Relaxed point defects in AgScO2 (R-3m)

Each is one defect in a periodic cell, named by the atoms that it adds and removes. Nearby atoms may have rearranged, and its site needn't be the most stable one. Unless it was free, the lattice is the bulk crystal's, which may come from another functional.

Sc in place of one O atom (Ag16O31Sc17, charge -2, atomic moments summing to 0.7 μB), loosely relaxed in r2SCAN:
64
Lattice="6.4074 -3.6993 -6.2013 0 7.3986 -6.2013 6.4074 3.6993 6.2013" pbc="T T T"
O 6.255 3.933 -9.707
Sc 9.595 5.629 -9.119
Sc 4.842 2.708 -8.979
O 6.829 1.826 -8.467
Sc 8.215 3.062 -7.767
O 8.125 5.093 -7.784
Ag 4.321 4.737 -6.616
Ag 2.774 7.096 -6.426
Ag 5.432 7.305 -6.21
Ag 4.987 -1.015 -6.14
Ag 5.775 2.427 -6.145
Ag 9.944 7.432 -6.086
Ag 6.908 4.929 -5.961
O 1.622 4.407 -4.305
Sc 1.213 6.391 -4.295
O 3.243 1.942 -4.195
O 6.357 7.356 -4.202
O 6.459 1.864 -4.127
O 4.723 4.675 -4.061
O 8.051 4.658 -4.139
O 4.928 -0.967 -4.048
O 8.012 -0.878 -3.968
O 9.613 1.907 -4.05
O 11.272 4.724 -3.959
O 9.796 7.388 -3.962
O 2.759 7.268 -3.397
Sc 4.832 0.966 -3.155
Sc 6.377 3.74 -3.174
Sc 8 6.504 -3.2
Sc 11.209 0.958 -3.094
Sc 0.051 3.66 -3.054
Sc 3.206 3.709 -3.071
Sc 9.608 3.756 -3.12
Sc 4.754 6.481 -3.113
Sc 7.999 1.013 -3.033
Sc 6.528 -1.635 -2.829
O 3.158 0.054 -2.39
O 7.963 8.386 -2.295
O 1.607 2.716 -2.096
O 4.81 2.779 -2.094
O 8.002 2.877 -2.113
O 6.4 5.605 -2.12
O 4.846 8.35 -2.108
O 9.667 0.11 -1.986
O 6.406 0.229 -1.984
O 11.248 2.801 -2.018
O 9.491 5.536 -2.044
O 3.346 5.423 -1.79
Ag 7.928 8.176 -0.223
Ag 8.012 2.839 -0.114
Ag 6.398 5.629 -0.075
Ag 4.645 2.636 -0.038
Ag 9.469 5.594 -0.013
Ag 1.649 2.249 0.083
Ag 5.066 8.599 0.056
Ag 3.469 5.254 0.206
O 7.989 2.752 1.882
O 4.652 2.782 2.026
O 6.339 5.639 1.967
Sc 6.338 1.846 2.913
Sc 9.54 1.944 2.908
Sc 8.002 4.674 2.922
O 6.421 3.707 3.787
Ag 6.409 3.647 5.965

Ag in place of one Sc atom (Ag33O64Sc31, charge -2), relaxed in r2SCAN:
128
Lattice="-12.8148 0 0 -6.4074 -11.0979 0 -6.4074 -3.6993 12.4026" pbc="T T T"
Ag -12.816 -11.092 0.012
Ag -16.014 -5.553 0.011
Ag -9.616 -5.552 0.011
Ag -6.408 -5.547 0.002
Ag -8.008 -2.775 0.002
Ag -4.807 -2.774 0
Ag -14.474 -8.356 0.056
Ag -11.157 -8.356 0.056
Ag -12.815 -5.485 0.057
O -19.223 -11.098 2.04
O -16.008 -11.093 2.062
O -12.816 -11.09 2.087
O -9.624 -11.094 2.062
O -17.612 -8.315 2.064
O -14.405 -8.316 2.114
O -11.227 -8.316 2.115
O -8.019 -8.315 2.063
O -16.012 -5.553 2.086
O -12.815 -5.563 2.116
O -9.62 -5.553 2.086
O -6.408 -5.548 2.074
O -14.42 -2.787 2.062
O -11.211 -2.787 2.063
O -8.009 -2.775 2.074
O -4.808 -2.775 2.072
Sc -14.42 -12.022 3.101
Sc -16.019 -9.248 3.102
Sc -12.817 -9.247 3.134
Sc -9.612 -9.248 3.101
Sc -6.408 -9.248 3.07
Sc -14.418 -6.475 3.135
Sc -11.214 -6.474 3.135
Sc -8.011 -6.474 3.102
Sc -4.806 -6.474 3.101
Sc -12.816 -3.699 3.102
Sc -9.613 -3.699 3.101
Sc -6.408 -3.699 3.101
Sc -3.205 -3.698 3.101
Sc -11.213 -0.924 3.07
Sc -4.805 -0.925 3.1
Sc -1.604 -0.924 3.069
O -17.634 -10.18 4.089
O -14.427 -10.181 4.14
O -11.205 -10.182 4.139
O -7.998 -10.18 4.088
O -16.032 -7.402 4.14
O -9.6 -7.402 4.141
O -6.409 -7.406 4.118
O -14.421 -4.611 4.139
O -11.211 -4.611 4.14
O -8.009 -4.623 4.129
O -4.808 -4.623 4.129
O -12.816 -1.835 4.088
O -9.619 -1.845 4.118
O -6.409 -1.85 4.127
O -3.197 -1.845 4.118
O -12.816 -7.398 4.166
Ag -17.569 -10.144 6.15
Ag -8.064 -10.142 6.148
Ag -12.815 -1.911 6.148
Ag -14.422 -10.175 6.215
Ag -11.211 -10.174 6.214
Ag -19.221 -7.405 6.192
Ag -16.023 -7.403 6.215
Ag -12.816 -7.399 6.229
Ag -9.61 -7.401 6.216
Ag -14.417 -4.622 6.215
Ag -11.214 -4.622 6.216
Ag -8.008 -4.623 6.2
Ag -4.807 -4.623 6.201
Ag -6.408 -1.851 6.199
Ag -9.616 -1.846 6.192
Ag -3.199 -1.847 6.192
O -19.221 -13.219 8.16
O -21.059 -10.038 8.16
O -17.386 -10.039 8.161
O -22.433 -12.954 8.252
O -16.009 -12.954 8.251
O -12.814 -12.955 8.26
O -14.386 -10.167 8.28
O -11.24 -10.167 8.279
O -19.222 -7.389 8.251
O -15.998 -7.378 8.279
O -12.815 -7.399 8.288
O -9.63 -7.381 8.28
O -14.424 -4.651 8.279
O -11.205 -4.651 8.281
O -17.626 -4.62 8.26
O -8.003 -4.621 8.26
Sc -24.019 -13.866 9.303
Sc -14.425 -13.866 9.302
Sc -20.805 -13.845 9.304
Sc -17.637 -13.845 9.303
Sc -22.393 -11.097 9.302
Ag -19.223 -11.099 9.329
Sc -16.051 -11.098 9.301
Sc -12.813 -11.098 9.302
Sc -20.807 -8.353 9.301
Sc -17.637 -8.353 9.301
Sc -14.427 -8.33 9.303
Sc -11.204 -8.33 9.305
Sc -19.222 -5.559 9.3
Sc -9.61 -5.55 9.302
Sc -16.018 -5.549 9.302
Sc -12.816 -5.538 9.306
O -14.385 -12.029 10.325
O -11.243 -12.03 10.326
O -12.815 -9.241 10.345
O -14.41 -6.478 10.345
O -11.219 -6.478 10.344
O -17.611 -6.447 10.324
O -8.016 -6.448 10.325
O -16.039 -3.722 10.324
O -9.59 -3.721 10.324
O -6.407 -3.699 10.319
O -21.068 -12.164 10.448
O -17.376 -12.164 10.448
O -16.01 -9.243 10.354
O -9.619 -9.242 10.354
O -19.222 -8.968 10.448
O -12.814 -3.71 10.356
Ag -14.42 -12.021 12.39
Ag -11.209 -12.021 12.391
Ag -17.62 -6.476 12.389
Ag -8.009 -6.476 12.389
Ag -16.015 -3.697 12.389
Ag -9.614 -3.697 12.389
Ag -6.407 -3.699 12.378
